Relaxed structures from a DFT study of an adlayer of CH3C on Al/Rh-terminated RhAl(110)

They can include metastable forms and reference structures, such as a clean host or a free molecule. Learned potentials proposed many of the starting structures, and made any amorphous part.

A slab (Al32C14H21Rh32), relaxed in rev-vdW-DF2 with the first 32 atoms held:
99
Lattice="10.3569 0 0 -3.4523 9.7646 0 0 0 22.5" pbc="T T F"
Rh 0.863 1.221 6
Al 3.452 1.221 6
Rh 6.042 1.221 6
Al 8.631 1.221 6
Al 0 3.662 6
Rh 2.589 3.662 6
Al 5.178 3.662 6
Rh 7.768 3.662 6
Rh -0.863 6.103 6
Al 1.726 6.103 6
Rh 4.315 6.103 6
Al 6.905 6.103 6
Al -1.726 8.544 6
Rh 0.863 8.544 6
Al 3.452 8.544 6
Rh 6.042 8.544 6
Al 0 0 8.114
Rh 2.589 0 8.114
Al 5.178 0 8.114
Rh 7.768 0 8.114
Rh -0.863 2.441 8.114
Al 1.726 2.441 8.114
Rh 4.315 2.441 8.114
Al 6.905 2.441 8.114
Al -1.726 4.882 8.114
Rh 0.863 4.882 8.114
Al 3.452 4.882 8.114
Rh 6.042 4.882 8.114
Rh -2.589 7.324 8.114
Al 0 7.324 8.114
Rh 2.589 7.324 8.114
Al 5.179 7.324 8.114
Al -1.735 8.543 10.149
Rh 0.875 1.234 10.217
Al 3.476 1.159 10.216
Al 8.643 1.263 10.219
Al -0.014 3.653 10.202
Al 5.173 3.66 10.211
Rh 7.717 3.669 10.242
Al 1.744 6.042 10.218
Rh -0.822 6.095 10.195
Al 6.912 6.152 10.203
Al 3.467 8.552 10.223
Rh 5.999 8.572 10.236
Rh 6.046 1.223 10.28
Rh 2.61 3.615 10.27
Rh 4.312 6.12 10.272
Rh 0.921 8.493 10.252
Al -1.729 4.934 12.347
Rh -2.542 7.355 12.26
Rh -0.821 9.668 12.298
Rh 8.01 0.361 12.427
Al 1.794 2.297 12.39
Rh -0.844 2.579 12.432
Al 3.606 4.705 12.367
Rh 6.182 5.227 12.407
Al -0.104 7.287 12.415
Al 1.95 9.561 12.426
Al -3.351 9.761 12.385
Rh 4.247 2.084 12.464
Al 6.717 2.745 12.509
Rh 0.773 4.798 12.453
Rh 2.422 6.929 12.463
Al 4.947 7.594 12.51
C 5.094 3.74 13.501
C 3.409 8.592 13.499
C 3.635 0.762 13.75
C 8.042 1.878 13.734
C 0.668 3.143 13.726
C 6.423 6.796 13.652
C 1.254 6.199 13.814
C 5.021 3.87 15.012
C 3.517 8.544 15.021
C 6.686 6.88 15.118
C 3.583 0.589 15.223
C 8.022 1.905 15.221
C 0.661 3.131 15.214
H 4.406 4.742 15.308
C 1.058 6.331 15.28
H 7.598 6.325 15.406
H 3.524 7.508 15.397
H 6.834 7.931 15.427
H 4.45 9.009 15.376
H 4.573 2.988 15.496
H 6.013 4.03 15.468
H 2.692 9.065 15.54
H -0.196 9.341 15.51
H 2.845 1.302 15.632
H 7.066 1.51 15.607
H 0.548 2.096 15.586
H 8.117 2.94 15.598
H 1.622 3.506 15.609
H 0.074 5.95 15.597
H 1.153 7.378 15.606
H 4.551 0.811 15.706
H 8.834 1.314 15.682
H -0.144 3.729 15.676
H 5.846 6.474 15.71
H 1.826 5.754 15.827

A slab (Al32C16H24Rh32), relaxed in rev-vdW-DF2 with the first 32 atoms held:
104
Lattice="10.3569 0 0 -3.4523 9.7646 0 0 0 22.5" pbc="T T F"
Rh 0.863 1.221 6
Al 3.452 1.221 6
Rh 6.042 1.221 6
Al 8.631 1.221 6
Al 0 3.662 6
Rh 2.589 3.662 6
Al 5.178 3.662 6
Rh 7.768 3.662 6
Rh -0.863 6.103 6
Al 1.726 6.103 6
Rh 4.315 6.103 6
Al 6.905 6.103 6
Al -1.726 8.544 6
Rh 0.863 8.544 6
Al 3.452 8.544 6
Rh 6.042 8.544 6
Al 0 0 8.114
Rh 2.589 0 8.114
Al 5.178 0 8.114
Rh 7.768 0 8.114
Rh -0.863 2.441 8.114
Al 1.726 2.441 8.114
Rh 4.315 2.441 8.114
Al 6.905 2.441 8.114
Al -1.726 4.882 8.114
Rh 0.863 4.882 8.114
Al 3.452 4.882 8.114
Rh 6.042 4.882 8.114
Rh -2.589 7.324 8.114
Al 0 7.324 8.114
Rh 2.589 7.324 8.114
Al 5.179 7.324 8.114
Al 3.444 1.202 10.197
Al 8.621 1.213 10.203
Rh 0.795 1.252 10.249
Al 5.186 3.586 10.215
Al -0.006 3.737 10.215
Rh 2.59 3.661 10.19
Al 1.735 6.121 10.197
Rh 4.384 6.071 10.249
Al 6.915 6.11 10.203
Al 3.455 8.465 10.215
Al -1.727 8.622 10.215
Rh 6.058 1.161 10.269
Rh 7.768 3.661 10.254
Rh -0.878 6.161 10.269
Rh 0.864 8.544 10.256
Rh 6.042 8.544 10.264
Al 1.728 2.533 12.309
Al 3.454 4.787 12.31
Al 7.095 2.203 12.374
Al 8.442 5.119 12.373
Al -0.062 7.47 12.392
Rh -2.487 7.724 12.409
Rh 4.218 9.361 12.41
Al 1.792 9.615 12.39
Rh 2.492 0.199 12.467
Al 10.123 0.312 12.502
Rh 4.205 2.349 12.467
Rh -0.73 2.894 12.463
Rh 5.911 4.428 12.463
Rh 0.977 4.972 12.467
Al 5.417 7.01 12.499
Rh 2.692 7.121 12.468
C 8.555 1.283 13.491
C 6.983 6.039 13.491
C 4.067 0.631 13.718
C 1.118 6.689 13.719
C 4.857 3.619 13.844
C 0.327 3.7 13.844
C 4.019 7.961 13.768
C -2.292 9.128 13.768
C 8.357 1.379 15.002
C 7.184 5.94 15.001
C 4.053 0.666 15.207
C 1.133 6.654 15.208
H 7.409 0.91 15.311
H 8.312 2.43 15.336
C 0.49 3.526 15.307
C 4.697 3.792 15.308
H 7.229 4.888 15.334
H -2.223 6.408 15.31
C 4.082 7.957 15.253
C -2.346 9.126 15.253
H 9.151 0.892 15.596
H 5.024 1.008 15.608
H 3.268 1.313 15.64
H 0.453 2.46 15.58
H 4.737 4.857 15.583
H 1.918 6.007 15.641
H 0.162 6.31 15.609
H 6.392 6.427 15.598
H 1.3 7.664 15.615
H 5.035 8.369 15.619
H 7.06 8.713 15.623
H 0.432 9.42 15.614
H 1.225 0.374 15.673
H 3.757 3.357 15.681
H 1.428 3.963 15.68
H 3.964 6.942 15.669
H -1.538 8.504 15.681
H 3.276 8.578 15.686
H 5.527 3.295 15.842
H -0.342 4.019 15.842

A slab (Al32C16H24Rh32), relaxed in rev-vdW-DF2 with the first 32 atoms held:
104
Lattice="10.3569 0 0 -3.4523 9.7646 0 0 0 22.5" pbc="T T F"
Rh 0.863 1.221 6
Al 3.452 1.221 6
Rh 6.042 1.221 6
Al 8.631 1.221 6
Al 0 3.662 6
Rh 2.589 3.662 6
Al 5.178 3.662 6
Rh 7.768 3.662 6
Rh -0.863 6.103 6
Al 1.726 6.103 6
Rh 4.315 6.103 6
Al 6.905 6.103 6
Al -1.726 8.544 6
Rh 0.863 8.544 6
Al 3.452 8.544 6
Rh 6.042 8.544 6
Al 0 0 8.114
Rh 2.589 0 8.114
Al 5.178 0 8.114
Rh 7.768 0 8.114
Rh -0.863 2.441 8.114
Al 1.726 2.441 8.114
Rh 4.315 2.441 8.114
Al 6.905 2.441 8.114
Al -1.726 4.882 8.114
Rh 0.863 4.882 8.114
Al 3.452 4.882 8.114
Rh 6.042 4.882 8.114
Rh -2.589 7.324 8.114
Al 0 7.324 8.114
Rh 2.589 7.324 8.114
Al 5.179 7.324 8.114
Al 3.445 1.203 10.197
Al 8.621 1.214 10.203
Rh 0.796 1.253 10.249
Al 5.185 3.586 10.215
Al -0.007 3.738 10.214
Rh 2.589 3.662 10.191
Al 1.734 6.121 10.197
Rh 4.383 6.071 10.249
Al 6.914 6.11 10.203
Al 3.454 8.465 10.215
Al -1.728 8.623 10.214
Rh 6.058 1.162 10.27
Rh 7.768 3.662 10.254
Rh -0.88 6.162 10.27
Rh 0.863 8.544 10.257
Rh 6.042 8.544 10.263
Al 1.726 2.536 12.311
Al 3.453 4.788 12.311
Al 7.097 2.203 12.375
Al 8.439 5.12 12.374
Al -0.065 7.472 12.39
Rh -2.492 7.728 12.409
Rh 4.218 9.361 12.409
Al 1.791 9.617 12.391
Rh 2.488 0.203 12.467
Al 10.121 0.314 12.5
Rh 4.203 2.35 12.467
Rh -0.73 2.897 12.462
Rh 5.909 4.427 12.462
Rh 0.975 4.975 12.467
Al 5.414 7.009 12.501
Rh 2.69 7.121 12.467
C 8.557 1.282 13.492
C 6.98 6.042 13.492
C 4.065 0.633 13.718
C 1.113 6.691 13.718
C 4.856 3.619 13.845
C 0.323 3.704 13.844
C 4.013 7.964 13.769
C -2.285 9.124 13.769
C 8.354 1.379 15.003
C 7.182 5.945 15.002
C 4.05 0.667 15.207
C 1.128 6.657 15.207
H 7.401 0.914 15.308
H 8.313 2.43 15.337
C 0.48 3.532 15.309
C 4.702 3.791 15.309
H 7.227 4.894 15.336
H -2.224 6.413 15.308
C 4.075 7.957 15.254
C -2.35 9.132 15.253
H 9.142 0.886 15.6
H 5.023 1.004 15.609
H 3.268 1.318 15.639
H 0.425 2.469 15.587
H 4.756 4.854 15.587
H 1.909 6.007 15.641
H 0.155 6.319 15.608
H 6.392 6.435 15.6
H 1.3 7.667 15.613
H 5.029 8.366 15.622
H 7.053 8.721 15.62
H 0.425 9.422 15.613
H 1.221 0.382 15.668
H 3.758 3.366 15.685
H 1.424 3.956 15.682
H 3.954 6.943 15.669
H -1.546 8.51 15.688
H 3.271 8.581 15.687
H 5.527 3.281 15.838
H -0.344 4.043 15.839

A slab (Al32C16H24Rh32), relaxed in rev-vdW-DF2 with the first 32 atoms held:
104
Lattice="10.3569 0 0 -3.4523 9.7646 0 0 0 22.5" pbc="T T F"
Rh 0.863 1.221 6
Al 3.452 1.221 6
Rh 6.042 1.221 6
Al 8.631 1.221 6
Al 0 3.662 6
Rh 2.589 3.662 6
Al 5.178 3.662 6
Rh 7.768 3.662 6
Rh -0.863 6.103 6
Al 1.726 6.103 6
Rh 4.315 6.103 6
Al 6.905 6.103 6
Al -1.726 8.544 6
Rh 0.863 8.544 6
Al 3.452 8.544 6
Rh 6.042 8.544 6
Al 0 0 8.114
Rh 2.589 0 8.114
Al 5.178 0 8.114
Rh 7.768 0 8.114
Rh -0.863 2.441 8.114
Al 1.726 2.441 8.114
Rh 4.315 2.441 8.114
Al 6.905 2.441 8.114
Al -1.726 4.882 8.114
Rh 0.863 4.882 8.114
Al 3.452 4.882 8.114
Rh 6.042 4.882 8.114
Rh -2.589 7.324 8.114
Al 0 7.324 8.114
Rh 2.589 7.324 8.114
Al 5.179 7.324 8.114
Rh 0.884 1.151 10.236
Rh 6.052 1.246 10.231
Al 8.652 1.207 10.225
Al 3.477 1.286 10.217
Al -0.033 3.618 10.217
Rh 7.747 3.644 10.232
Rh 2.559 3.705 10.214
Al 5.155 3.678 10.198
Al 1.674 6.139 10.238
Rh 4.263 6.118 10.213
Al 6.851 6.058 10.217
Al -1.679 8.51 10.227
Rh 6.113 8.548 10.235
Al 3.482 8.59 10.217
Rh -0.887 6.102 10.28
Rh 0.856 8.566 10.28
Al 1.662 2.461 12.306
Al 5.139 7.378 12.302
Rh 7.915 0.048 12.432
Al 5.227 0.214 12.379
Rh 2.802 0.299 12.434
Rh 9.499 2.284 12.433
Al 6.97 2.397 12.377
Rh 0.631 4.613 12.418
Al 8.447 4.767 12.38
Al 3.18 5.075 12.427
Rh 7.558 7.024 12.433
Al 0.061 7.277 12.444
Rh 2.764 7.633 12.419
Rh 4.185 2.695 12.485
Rh 5.756 4.922 12.482
Al -3.095 9.512 12.533
C 1.613 6.183 13.449
C -1.38 8.3 13.442
C 9.455 0.635 13.718
C 5.803 3.222 13.701
C -0.775 3.925 13.742
C 2.943 9.188 13.742
C 3.249 1.549 13.819
C 6.519 6.192 13.815
C 1.705 6.118 14.968
C -1.352 8.279 14.962
C 9.348 0.713 15.203
C 5.823 3.215 15.191
C -0.711 3.918 15.228
C 2.969 9.133 15.228
C 3.051 1.656 15.283
H 1.636 5.081 15.334
C 6.342 6.351 15.278
H 2.661 6.525 15.334
H -1.435 7.249 15.35
H -0.407 8.694 15.352
H -2.168 8.859 15.432
H 0.905 6.689 15.474
H -0.097 1.154 15.643
H 2.093 1.209 15.589
H 8.496 1.314 15.562
H 5.759 2.185 15.58
H 3.094 2.7 15.633
H 0.192 3.422 15.629
H 6.772 3.629 15.57
H -0.719 4.949 15.624
H 5.374 5.956 15.624
H 6.431 7.407 15.576
H 3.738 8.449 15.632
H 1.995 8.792 15.621
H 5.787 9.471 15.645
H 6.617 0.362 15.663
H 8.777 3.399 15.664
H 5.005 3.791 15.662
H 3.847 1.099 15.811
H 7.135 5.799 15.815

A slab (Al32C16H24Rh32), relaxed in rev-vdW-DF2 with the first 32 atoms held:
104
Lattice="10.3569 0 0 -3.4523 9.7646 0 0 0 22.5" pbc="T T F"
Rh 0.863 1.221 6
Al 3.452 1.221 6
Rh 6.042 1.221 6
Al 8.631 1.221 6
Al 0 3.662 6
Rh 2.589 3.662 6
Al 5.178 3.662 6
Rh 7.768 3.662 6
Rh -0.863 6.103 6
Al 1.726 6.103 6
Rh 4.315 6.103 6
Al 6.905 6.103 6
Al -1.726 8.544 6
Rh 0.863 8.544 6
Al 3.452 8.544 6
Rh 6.042 8.544 6
Al 0 0 8.114
Rh 2.589 0 8.114
Al 5.178 0 8.114
Rh 7.768 0 8.114
Rh -0.863 2.441 8.114
Al 1.726 2.441 8.114
Rh 4.315 2.441 8.114
Al 6.905 2.441 8.114
Al -1.726 4.882 8.114
Rh 0.863 4.882 8.114
Al 3.452 4.882 8.114
Rh 6.042 4.882 8.114
Rh -2.589 7.324 8.114
Al 0 7.324 8.114
Rh 2.589 7.324 8.114
Al 5.179 7.324 8.114
Al 3.519 1.204 10.21
Al 8.697 1.204 10.209
Rh 2.583 3.619 10.226
Rh 7.762 3.619 10.226
Al -0.008 3.665 10.202
Al 5.17 3.665 10.202
Rh -0.87 6.131 10.241
Al 1.705 6.075 10.198
Rh 4.308 6.131 10.241
Al 6.884 6.075 10.198
Al -1.704 8.549 10.219
Al 3.475 8.55 10.219
Rh 0.912 1.222 10.261
Rh 6.09 1.222 10.261
Rh 0.881 8.527 10.259
Rh 6.059 8.527 10.259
Al 3.432 4.84 12.307
Al 8.611 4.839 12.307
Rh 2.975 0.216 12.44
Rh 8.155 0.216 12.44
Al 1.843 2.446 12.391
Al 7.021 2.446 12.391
Rh -0.728 2.507 12.445
Rh 4.45 2.506 12.446
Rh 0.794 4.797 12.423
Rh 5.972 4.796 12.423
Rh 2.31 7.014 12.413
Rh 7.488 7.014 12.414
Al -3.177 9.633 12.378
Al 2.001 9.634 12.378
Al -0.32 7.418 12.462
Al 4.858 7.419 12.463
C -1.737 8.546 13.461
C 3.44 8.549 13.46
C 0.906 6.433 13.714
C 6.083 6.433 13.714
C 3.12 1.673 13.795
C 8.299 1.674 13.794
C 0.657 3.255 13.776
C 5.835 3.254 13.776
C -1.794 8.539 14.978
C 3.385 8.542 14.977
C 0.593 3.362 15.249
C 5.772 3.36 15.249
C 0.861 6.495 15.198
C 6.039 6.493 15.198
C 3.174 1.62 15.273
C 8.353 1.621 15.272
H -1.974 7.527 15.371
H 3.206 7.529 15.37
H -0.853 8.885 15.431
H 4.326 8.888 15.43
H -2.603 9.179 15.383
H 2.576 9.181 15.383
H 0.917 7.54 15.544
H 6.093 7.538 15.546
H 4.021 0.995 15.611
H 9.2 0.997 15.611
H -0.273 3.957 15.588
H 4.905 3.953 15.588
H -0.085 6.08 15.589
H 5.094 6.077 15.589
H 2.261 1.18 15.697
H 7.44 1.181 15.697
H 0.521 2.375 15.731
H 5.701 2.372 15.73
H 3.3 2.615 15.724
H 8.478 2.617 15.723
H 1.495 3.852 15.65
H 6.674 3.85 15.65
H 1.688 5.946 15.686
H 6.866 5.945 15.686

A slab (Al32C18H27Rh32), relaxed in rev-vdW-DF2 with the first 32 atoms held:
109
Lattice="10.3569 0 0 -3.4523 9.7646 0 0 0 22.5" pbc="T T F"
Rh 0.863 1.221 6
Al 3.452 1.221 6
Rh 6.042 1.221 6
Al 8.631 1.221 6
Al 0 3.662 6
Rh 2.589 3.662 6
Al 5.178 3.662 6
Rh 7.768 3.662 6
Rh -0.863 6.103 6
Al 1.726 6.103 6
Rh 4.315 6.103 6
Al 6.905 6.103 6
Al -1.726 8.544 6
Rh 0.863 8.544 6
Al 3.452 8.544 6
Rh 6.042 8.544 6
Al 0 0 8.114
Rh 2.589 0 8.114
Al 5.178 0 8.114
Rh 7.768 0 8.114
Rh -0.863 2.441 8.114
Al 1.726 2.441 8.114
Rh 4.315 2.441 8.114
Al 6.905 2.441 8.114
Al -1.726 4.882 8.114
Rh 0.863 4.882 8.114
Al 3.452 4.882 8.114
Rh 6.042 4.882 8.114
Rh -2.589 7.324 8.114
Al 0 7.324 8.114
Rh 2.589 7.324 8.114
Al 5.179 7.324 8.114
Al 3.502 1.234 10.194
Rh 6.07 1.202 10.227
Al 8.687 1.254 10.207
Al -0.009 3.638 10.222
Rh 2.591 3.663 10.225
Al 5.188 3.686 10.229
Rh 7.762 3.656 10.225
Rh -0.891 6.131 10.223
Al 1.679 6.088 10.199
Al 6.847 6.072 10.207
Al -1.731 8.54 10.201
Al 3.458 8.552 10.194
Rh 0.904 1.184 10.292
Rh 4.272 6.134 10.292
Rh 0.861 8.543 10.252
Rh 6.045 8.541 10.254
Rh 8.031 0.223 12.343
Al 1.87 2.414 12.314
Al 3.312 4.905 12.339
Rh 2.921 0.192 12.432
Rh 4.49 2.412 12.397
Rh 0.692 4.912 12.394
Al 8.571 4.913 12.379
Rh 2.253 7.128 12.436
Rh 7.492 7.107 12.362
Al -0.314 7.365 12.434
Al 2.033 9.712 12.406
Al 6.953 2.394 12.525
Rh -0.827 2.571 12.492
Rh 6.018 4.771 12.5
Al 4.842 7.437 12.46
Al -3.122 9.66 12.491
C -1.672 8.483 13.518
C 3.4 8.598 13.504
C 9.397 0.827 13.69
C 0.799 3.294 13.662
C 7.792 3.668 13.724
C 4.401 4.028 13.678
C 6.12 6.513 13.688
C 4.092 0.977 13.765
C 1.065 6.354 13.77
C -1.672 8.487 15.031
C 3.383 8.616 15.014
C 0.955 3.268 15.14
C 9.238 0.781 15.165
C 4.284 0.905 15.235
C 7.961 3.89 15.193
C 4.306 4.007 15.161
C 0.915 6.383 15.246
C 6.168 6.62 15.168
H 1.729 3.981 15.446
H -1.814 7.479 15.449
H 2.496 8.117 15.417
H -0.726 8.864 15.435
H 3.386 9.639 15.418
H 8.283 1.213 15.507
H 1.3 2.275 15.481
H 3.565 3.267 15.485
H 8.529 4.803 15.455
H 6.307 7.669 15.463
H 4.244 8.103 15.464
H -2.456 9.129 15.464
H 5.792 9.505 15.522
H 5.135 1.519 15.569
H 3.956 4.976 15.556
H 0.083 5.747 15.586
H 6.989 6.054 15.631
H 5.237 6.278 15.64
H 0.712 7.4 15.613
H 1.023 9.639 15.566
H -0.313 1.302 15.699
H 8.485 3.051 15.672
H 0.049 3.521 15.716
H 5.245 3.759 15.686
H 6.992 3.958 15.713
H 3.382 1.249 15.772
H 1.835 6.038 15.752

A slab (Al32C18H27Rh32), relaxed in rev-vdW-DF2 with the first 32 atoms held:
109
Lattice="10.3569 0 0 -3.4523 9.7646 0 0 0 22.5" pbc="T T F"
Rh 0.863 1.221 6
Al 3.452 1.221 6
Rh 6.042 1.221 6
Al 8.631 1.221 6
Al 0 3.662 6
Rh 2.589 3.662 6
Al 5.178 3.662 6
Rh 7.768 3.662 6
Rh -0.863 6.103 6
Al 1.726 6.103 6
Rh 4.315 6.103 6
Al 6.905 6.103 6
Al -1.726 8.544 6
Rh 0.863 8.544 6
Al 3.452 8.544 6
Rh 6.042 8.544 6
Al 0 0 8.114
Rh 2.589 0 8.114
Al 5.178 0 8.114
Rh 7.768 0 8.114
Rh -0.863 2.441 8.114
Al 1.726 2.441 8.114
Rh 4.315 2.441 8.114
Al 6.905 2.441 8.114
Al -1.726 4.882 8.114
Rh 0.863 4.882 8.114
Al 3.452 4.882 8.114
Rh 6.042 4.882 8.114
Rh -2.589 7.324 8.114
Al 0 7.324 8.114
Rh 2.589 7.324 8.114
Al 5.179 7.324 8.114
Al -0.034 3.679 10.149
Al 3.463 1.204 10.178
Al 8.622 1.208 10.246
Rh 0.858 1.251 10.212
Rh 2.592 3.625 10.185
Al 5.165 3.682 10.244
Rh -0.9 6.143 10.226
Al 1.743 6.104 10.188
Rh 4.334 6.087 10.212
Al -1.744 8.547 10.247
Rh 0.875 8.539 10.234
Rh 6.056 1.229 10.256
Rh 7.729 3.667 10.263
Al 6.884 6.124 10.301
Al 3.474 8.542 10.261
Rh 6.023 8.544 10.275
Rh 0.732 4.822 12.183
Al 5.128 0.021 12.331
Al 1.676 2.466 12.332
Al 8.594 4.943 12.344
Al 0.186 7.24 12.349
Rh 2.73 7.302 12.309
Rh 2.609 0.071 12.36
Al 0.076 0.183 12.408
Rh 4.232 2.386 12.388
Al 6.867 2.446 12.351
Rh -0.898 2.544 12.382
Al 3.231 4.793 12.352
Rh -2.572 7.564 12.543
Rh 7.886 0.032 12.604
Rh 5.764 4.823 12.562
Al 5.261 7.327 12.667
C 7.369 5.749 13.604
C 4.095 6.013 13.622
C 2.813 8.941 13.646
C 2.801 1.63 13.732
C 8.131 1.718 13.739
C 5.612 3.162 13.738
C 0.521 3.386 13.67
C -0.937 8.16 13.654
C 6.189 8.722 13.734
C 0.502 3.768 15.102
C 7.362 5.679 15.097
C 3.888 6.019 15.116
C -0.75 8.133 15.13
C 2.71 8.874 15.129
C 2.759 1.53 15.207
C 8.312 1.8 15.206
C 5.467 3.027 15.201
C 6.314 8.802 15.229
H -0.358 4.422 15.331
H 1.413 4.334 15.365
H 7.77 4.708 15.426
H 2.818 6.134 15.358
H 2.033 8.067 15.447
H 0.107 8.755 15.417
H 5.74 0.05 15.526
H 1.846 1.002 15.53
H 9.313 1.459 15.499
H 5.552 1.972 15.5
H 4.479 3.362 15.544
H -0.513 7.108 15.47
H 3.616 0.979 15.629
H 8.222 2.84 15.555
H 4.202 5.076 15.584
H 6.364 5.771 15.554
H 8.004 6.44 15.557
H 4.427 6.821 15.646
H -3.313 9.557 15.574
H 2.746 2.52 15.69
H 6.61 7.847 15.68
H -1.612 8.487 15.718
H 3.662 8.71 15.659
H 5.36 9.07 15.707
H 7.583 1.196 15.769
H 0.443 2.902 15.784
H 6.215 3.591 15.774

A slab (Al32C18H27Rh32), relaxed in rev-vdW-DF2 with the first 32 atoms held:
109
Lattice="10.3569 0 0 -3.4523 9.7646 0 0 0 22.5" pbc="T T F"
Rh 0.863 1.221 6
Al 3.452 1.221 6
Rh 6.042 1.221 6
Al 8.631 1.221 6
Al 0 3.662 6
Rh 2.589 3.662 6
Al 5.178 3.662 6
Rh 7.768 3.662 6
Rh -0.863 6.103 6
Al 1.726 6.103 6
Rh 4.315 6.103 6
Al 6.905 6.103 6
Al -1.726 8.544 6
Rh 0.863 8.544 6
Al 3.452 8.544 6
Rh 6.042 8.544 6
Al 0 0 8.114
Rh 2.589 0 8.114
Al 5.178 0 8.114
Rh 7.768 0 8.114
Rh -0.863 2.441 8.114
Al 1.726 2.441 8.114
Rh 4.315 2.441 8.114
Al 6.905 2.441 8.114
Al -1.726 4.882 8.114
Rh 0.863 4.882 8.114
Al 3.452 4.882 8.114
Rh 6.042 4.882 8.114
Rh -2.589 7.324 8.114
Al 0 7.324 8.114
Rh 2.589 7.324 8.114
Al 5.179 7.324 8.114
Al 3.423 1.243 10.187
Rh 6.016 1.22 10.219
Al 8.607 1.188 10.194
Rh 0.846 1.262 10.232
Al -0.004 3.681 10.201
Rh 2.556 3.671 10.23
Al 5.186 3.68 10.24
Al 1.773 6.143 10.21
Rh 4.348 6.099 10.249
Al -1.729 8.539 10.198
Al 3.433 8.512 10.215
Rh 6.042 8.513 10.209
Rh 0.85 8.557 10.247
Rh 7.795 3.661 10.291
Rh -0.846 6.098 10.251
Al 6.94 6.077 10.276
Al 5.056 0.089 12.329
Al 6.874 2.346 12.303
Al 6.92 9.69 12.296
Rh 2.518 0.119 12.388
Rh 4.171 2.45 12.369
Al 1.531 2.608 12.415
Rh 1.032 5.128 12.357
Rh -2.532 7.449 12.414
Al 0.04 7.43 12.352
Rh 4.334 9.626 12.378
Rh 9.298 2.127 12.457
Al -1.514 4.697 12.464
Al 3.446 4.854 12.459
Rh 5.962 4.868 12.518
Rh 2.73 7.337 12.524
Al 5.342 7.373 12.565
C 0.073 3.582 13.494
C 5.719 3.118 13.646
C 7.578 5.676 13.593
C 2.771 1.73 13.706
C 4.392 6.105 13.704
C 1.228 6.549 13.749
C -1.123 8.3 13.72
C 2.773 9.127 13.673
C 8.868 0.791 13.777
C 0.037 3.565 15.001
C 5.788 3.023 15.127
C 7.536 5.829 15.079
C 9.113 0.506 15.214
C 2.816 1.816 15.186
C 4.274 6 15.199
C 1.152 6.447 15.22
C -1.202 8.493 15.186
C 2.745 9.29 15.151
H 6.549 0.53 15.418
H -0.038 2.544 15.389
H -0.831 4.108 15.413
H 7.059 6.765 15.417
H -0.175 0.634 15.45
H 5.381 2.064 15.473
H 2.939 2.865 15.508
H 6.842 3.058 15.464
H 0.937 4 15.455
H -1.802 5.825 15.497
H 0.158 6.102 15.533
H -2.129 9.016 15.479
H -0.359 9.098 15.549
H 1.715 9.222 15.539
H 5.373 9.246 15.492
H 3.652 1.25 15.634
H 7.016 4.997 15.571
H 3.723 5.108 15.552
H 1.872 5.715 15.612
H 3.749 6.87 15.617
H 1.892 1.438 15.654
H 5.241 3.807 15.675
H 5.252 5.982 15.695
H 1.348 7.396 15.732
H 3.361 8.58 15.73
H -1.184 7.558 15.757
H 8.565 1.21 15.865

A slab (Al32C18H27Rh32), relaxed in rev-vdW-DF2 with the first 32 atoms held:
109
Lattice="10.3569 0 0 -3.4523 9.7646 0 0 0 22.5" pbc="T T F"
Rh 0.863 1.221 6
Al 3.452 1.221 6
Rh 6.042 1.221 6
Al 8.631 1.221 6
Al 0 3.662 6
Rh 2.589 3.662 6
Al 5.178 3.662 6
Rh 7.768 3.662 6
Rh -0.863 6.103 6
Al 1.726 6.103 6
Rh 4.315 6.103 6
Al 6.905 6.103 6
Al -1.726 8.544 6
Rh 0.863 8.544 6
Al 3.452 8.544 6
Rh 6.042 8.544 6
Al 0 0 8.114
Rh 2.589 0 8.114
Al 5.178 0 8.114
Rh 7.768 0 8.114
Rh -0.863 2.441 8.114
Al 1.726 2.441 8.114
Rh 4.315 2.441 8.114
Al 6.905 2.441 8.114
Al -1.726 4.882 8.114
Rh 0.863 4.882 8.114
Al 3.452 4.882 8.114
Rh 6.042 4.882 8.114
Rh -2.589 7.324 8.114
Al 0 7.324 8.114
Rh 2.589 7.324 8.114
Al 5.179 7.324 8.114
Rh 0.847 1.233 10.244
Al 3.446 1.191 10.202
Rh 6.059 1.21 10.248
Al 8.635 1.223 10.195
Rh 2.604 3.625 10.213
Al 5.214 3.646 10.226
Al 0.018 3.687 10.184
Rh -0.865 6.118 10.22
Al 1.753 6.103 10.22
Rh 4.349 6.075 10.243
Rh 0.858 8.542 10.246
Al 3.438 8.486 10.223
Al -1.745 8.583 10.197
Rh 6.038 8.57 10.247
Rh 7.779 3.658 10.27
Al 6.901 6.105 10.251
Al -0.053 7.376 12.312
Al 10.119 0.154 12.426
Al 7.106 2.312 12.358
Al 1.823 2.434 12.365
Rh 4.371 2.353 12.355
Rh -0.67 2.701 12.39
Al 3.487 4.744 12.38
Al -1.643 4.935 12.368
Rh 0.982 4.877 12.367
Rh -2.572 7.406 12.356
Rh 4.186 9.489 12.368
Rh -0.842 9.734 12.44
Al 1.634 9.698 12.443
Rh 6.017 4.844 12.537
Rh 2.655 7.12 12.498
Al 5.289 7.343 12.645
C 8.555 1.287 13.461
C 5.839 3.1 13.649
C 3.007 1.605 13.735
C 7.535 5.787 13.674
C 4.355 5.993 13.697
C 1.006 6.461 13.661
C 2.855 8.82 13.739
C -2.45 9.054 13.65
C 0.668 3.346 13.752
C 8.603 1.345 14.961
C 5.896 2.988 15.124
C 4.079 5.71 15.148
C 0.754 6.522 15.122
C -2.457 8.976 15.135
C 3.189 1.527 15.202
C 0.647 3.407 15.23
C 7.508 5.901 15.155
C 2.999 8.82 15.22
H 8.795 2.363 15.322
H 3.421 4.837 15.315
H 9.392 0.699 15.376
H 7.672 1.017 15.427
H 5.721 1.949 15.438
H -0.138 5.929 15.363
H 0.528 7.557 15.438
H 3.962 0.788 15.479
H 6.893 3.258 15.501
H 6.609 6.407 15.546
H -1.988 6.479 15.516
H 7.031 8.393 15.483
H 4.039 8.651 15.549
H 0.879 0.207 15.589
H 3.485 2.498 15.624
H 1.541 3.911 15.631
H -0.235 3.957 15.603
H 7.561 4.917 15.647
H -1.552 8.524 15.58
H 6.125 0.017 15.65
H 2.277 1.226 15.728
H 0.603 2.403 15.68
H 5.169 3.611 15.665
H 5.004 5.521 15.713
H 3.606 6.562 15.65
H 2.373 8.063 15.704
H 1.569 6.141 15.764
